Relaxed structures from a DFT study of CO adsorbed on fluorinated rutile SnO2(110), with 4.7 terminal F and 4.7 bridging F per nm²

They can include metastable forms and reference structures, such as a clean host or a free molecule. Learned potentials proposed many of the starting structures, and made any amorphous part.

A slab (CF24O85Sn48), relaxed in r2SCAN+rVV10 with the first 78 atoms held:
158
Lattice="11.7086 0 0 4.0184 10.9974 0 0 0 31" pbc="T T F"
F 2.622 1.834 5.001
F 5.241 3.667 5.001
F 7.865 5.499 5.001
F 10.487 7.33 5.001
F 13.108 9.16 5.001
F 4.019 10.996 5
F 7.162 0.92 5.77
F 9.783 2.751 5.77
F 12.404 4.586 5.769
F 3.317 6.419 5.77
F 5.939 8.251 5.77
F 8.559 10.085 5.769
Sn 11.705 0.003 6.897
Sn 2.618 1.837 6.897
Sn 5.239 3.67 6.898
Sn 7.86 5.502 6.898
Sn 10.481 7.336 6.897
Sn 13.102 9.168 6.897
O 9.626 0.186 7.003
O 4.697 1.655 7.011
O 12.247 2.019 7.004
O 7.318 3.487 7.01
O 3.159 3.853 7.006
O 9.939 5.321 7.011
O 5.781 5.686 7.006
O 12.559 7.154 7.012
O 8.402 7.519 7.005
O 3.473 8.987 7.01
O 11.023 9.352 7.005
O 6.094 10.82 7.011
Sn 5.851 0.004 7.1
Sn 8.472 1.837 7.101
Sn 11.093 3.67 7.098
Sn 13.714 5.503 7.1
Sn 4.627 7.336 7.1
Sn 7.248 9.169 7.099
O 7.161 0.921 8.353
O 9.782 2.755 8.352
O 12.402 4.587 8.352
O 3.316 6.42 8.352
O 5.937 8.254 8.352
O 8.558 10.087 8.352
O 11.704 0.006 8.982
O 2.617 1.838 8.983
O 5.239 3.671 8.984
O 7.86 5.503 8.984
O 10.481 7.336 8.983
O 13.102 9.17 8.983
Sn 1.308 0.92 10.277
Sn 3.929 2.753 10.277
Sn 6.55 4.586 10.278
Sn 9.171 6.419 10.278
Sn 11.792 8.252 10.277
Sn 14.413 10.085 10.277
O 9.217 0.771 10.363
Sn 7.162 0.921 10.416
O 5.106 1.071 10.364
O 11.839 2.604 10.364
Sn 9.783 2.753 10.415
O 7.727 2.903 10.363
O 2.751 4.437 10.364
Sn 12.404 4.586 10.414
O 10.348 4.736 10.364
O 5.373 6.27 10.362
Sn 3.317 6.42 10.415
O 12.969 6.569 10.362
O 7.994 8.103 10.363
Sn 5.938 8.252 10.415
O 3.882 8.402 10.363
O 10.614 9.936 10.362
Sn 8.559 10.085 10.415
O 6.503 10.235 10.362
O 11.706 0.004 11.594
O 2.618 1.837 11.595
O 5.239 3.671 11.595
O 7.86 5.504 11.595
O 10.482 7.336 11.595
O 13.102 9.169 11.594
O 7.162 0.921 12.454
O 9.782 2.754 12.453
O 12.403 4.588 12.453
O 3.316 6.421 12.453
O 5.937 8.253 12.453
O 8.558 10.086 12.454
Sn 11.705 0.005 13.631
Sn 2.619 1.839 13.634
Sn 5.238 3.67 13.634
Sn 7.86 5.504 13.632
Sn 10.481 7.336 13.632
Sn 13.102 9.169 13.632
O 9.649 0.154 13.683
O 4.674 1.688 13.683
O 12.271 1.987 13.685
O 7.294 3.521 13.688
O 3.182 3.821 13.681
O 9.916 5.354 13.685
O 5.804 5.652 13.685
O 12.537 7.187 13.685
O 8.425 7.486 13.683
O 3.45 9.02 13.684
O 11.046 9.319 13.684
O 6.071 10.853 13.688
Sn 5.851 0.005 13.771
Sn 8.472 1.838 13.772
Sn 11.093 3.67 13.77
Sn 13.714 5.503 13.769
Sn 4.627 7.336 13.771
Sn 7.248 9.169 13.772
O 7.161 0.92 15.066
O 9.784 2.753 15.064
O 12.406 4.586 15.064
O 3.316 6.418 15.065
O 5.938 8.251 15.064
O 8.559 10.086 15.066
O 11.701 0.006 15.692
O 2.62 1.845 15.697
O 5.231 3.67 15.698
O 7.859 5.507 15.693
O 10.48 7.338 15.695
O 13.101 9.171 15.695
Sn 1.306 0.921 16.94
Sn 6.55 4.587 16.941
Sn 9.17 6.421 16.948
Sn 11.791 8.254 16.947
Sn 14.412 10.086 16.948
O 9.24 0.739 17.043
O 5.081 1.105 17.046
O 11.862 2.574 17.044
Sn 3.927 2.756 16.965
O 7.705 2.937 17.035
O 10.323 4.77 17.037
O 5.393 6.238 17.044
O 12.945 6.603 17.038
O 8.016 8.071 17.043
O 3.858 8.437 17.038
O 10.637 9.905 17.044
O 6.478 10.266 17.035
O 2.772 4.406 17.057
Sn 12.401 4.589 17.149
Sn 3.315 6.423 17.15
Sn 7.16 0.923 17.152
Sn 9.782 2.754 17.15
Sn 5.937 8.253 17.15
Sn 8.557 10.087 17.152
F 11.706 0.005 18.274
F 2.611 1.82 18.275
F 5.257 3.671 18.276
F 7.859 5.503 18.274
F 10.482 7.336 18.277
F 13.102 9.168 18.277
F 7.163 0.926 19.049
F 9.782 2.758 19.048
F 12.384 4.604 19.049
F 3.306 6.441 19.049
F 5.934 8.254 19.048
F 8.554 10.086 19.049
O 3.282 3.66 20.376
C 2.832 4.287 21.199

A slab (CF24O85Sn48), relaxed in r2SCAN+rVV10 with the first 78 atoms held:
158
Lattice="11.7086 0 0 4.0184 10.9974 0 0 0 31" pbc="T T F"
F 2.622 1.834 5.001
F 5.241 3.667 5.001
F 7.865 5.499 5.001
F 10.487 7.33 5.001
F 13.108 9.16 5.001
F 4.019 10.996 5
F 7.162 0.92 5.77
F 9.783 2.751 5.77
F 12.404 4.586 5.769
F 3.317 6.419 5.77
F 5.939 8.251 5.77
F 8.559 10.085 5.769
Sn 11.705 0.003 6.897
Sn 2.618 1.837 6.897
Sn 5.239 3.67 6.898
Sn 7.86 5.502 6.898
Sn 10.481 7.336 6.897
Sn 13.102 9.168 6.897
O 9.626 0.186 7.003
O 4.697 1.655 7.011
O 12.247 2.019 7.004
O 7.318 3.487 7.01
O 3.159 3.853 7.006
O 9.939 5.321 7.011
O 5.781 5.686 7.006
O 12.559 7.154 7.012
O 8.402 7.519 7.005
O 3.473 8.987 7.01
O 11.023 9.352 7.005
O 6.094 10.82 7.011
Sn 5.851 0.004 7.1
Sn 8.472 1.837 7.101
Sn 11.093 3.67 7.098
Sn 13.714 5.503 7.1
Sn 4.627 7.336 7.1
Sn 7.248 9.169 7.099
O 7.161 0.921 8.353
O 9.782 2.755 8.352
O 12.402 4.587 8.352
O 3.316 6.42 8.352
O 5.937 8.254 8.352
O 8.558 10.087 8.352
O 11.704 0.006 8.982
O 2.617 1.838 8.983
O 5.239 3.671 8.984
O 7.86 5.503 8.984
O 10.481 7.336 8.983
O 13.102 9.17 8.983
Sn 1.308 0.92 10.277
Sn 3.929 2.753 10.277
Sn 6.55 4.586 10.278
Sn 9.171 6.419 10.278
Sn 11.792 8.252 10.277
Sn 14.413 10.085 10.277
O 9.217 0.771 10.363
Sn 7.162 0.921 10.416
O 5.106 1.071 10.364
O 11.839 2.604 10.364
Sn 9.783 2.753 10.415
O 7.727 2.903 10.363
O 2.751 4.437 10.364
Sn 12.404 4.586 10.414
O 10.348 4.736 10.364
O 5.373 6.27 10.362
Sn 3.317 6.42 10.415
O 12.969 6.569 10.362
O 7.994 8.103 10.363
Sn 5.938 8.252 10.415
O 3.882 8.402 10.363
O 10.614 9.936 10.362
Sn 8.559 10.085 10.415
O 6.503 10.235 10.362
O 11.706 0.004 11.594
O 2.618 1.837 11.595
O 5.239 3.671 11.595
O 7.86 5.504 11.595
O 10.482 7.336 11.595
O 13.102 9.169 11.594
O 7.161 0.921 12.461
O 9.777 2.75 12.454
O 12.405 4.588 12.452
O 3.317 6.42 12.454
O 5.937 8.252 12.452
O 8.563 10.089 12.454
Sn 11.706 0.005 13.631
Sn 2.616 1.838 13.631
Sn 5.238 3.672 13.631
Sn 7.861 5.505 13.631
Sn 10.48 7.336 13.632
Sn 13.102 9.169 13.631
O 9.649 0.154 13.69
O 4.673 1.689 13.69
O 12.269 1.987 13.681
O 7.294 3.523 13.69
O 3.181 3.82 13.685
O 9.915 5.354 13.68
O 5.805 5.655 13.686
O 12.536 7.186 13.684
O 8.426 7.488 13.681
O 3.451 9.021 13.684
O 11.046 9.319 13.69
O 6.072 10.853 13.68
Sn 5.854 0.008 13.782
Sn 8.468 1.836 13.782
Sn 11.091 3.67 13.763
Sn 13.713 5.503 13.772
Sn 4.627 7.337 13.772
Sn 7.249 9.171 13.763
O 7.16 0.923 15.091
O 9.784 2.759 15.064
O 12.398 4.585 15.066
O 3.316 6.421 15.065
O 5.942 8.257 15.066
O 8.554 10.086 15.064
O 0.01 0.001 15.693
O 2.604 1.84 15.694
O 5.234 3.677 15.691
O 7.862 5.517 15.694
O 10.48 7.323 15.694
O 13.107 9.163 15.69
Sn 3.92 2.76 16.938
Sn 6.547 4.597 16.938
Sn 11.794 8.245 16.94
Sn 14.419 10.081 16.939
O 9.26 0.736 17.034
Sn 1.306 0.922 16.954
O 5.063 1.11 17.047
O 7.704 2.956 17.045
O 2.768 4.408 17.039
O 5.394 6.244 17.039
Sn 9.171 6.421 16.955
O 12.946 6.597 17.041
O 3.864 8.433 17.04
O 10.633 9.884 17.036
O 11.854 2.571 17.062
Sn 9.783 2.755 17.143
O 10.321 4.765 17.064
O 8.02 8.077 17.062
Sn 8.557 10.086 17.143
O 6.485 10.27 17.062
Sn 7.162 0.92 17.193
Sn 12.402 4.587 17.151
Sn 3.316 6.421 17.15
Sn 5.938 8.254 17.152
F 2.608 1.849 18.279
F 5.223 3.692 18.266
F 7.853 5.516 18.28
F 10.487 7.327 18.28
F 13.118 9.148 18.262
F 4.021 10.994 18.279
F 9.668 2.681 19.046
F 3.319 6.416 19.048
F 8.661 10.166 19.047
F 12.395 4.578 19.05
F 5.948 8.258 19.05
C 7.219 0.846 19.412
F 6.52 1.867 19.945
O 7.775 0.04 20.06
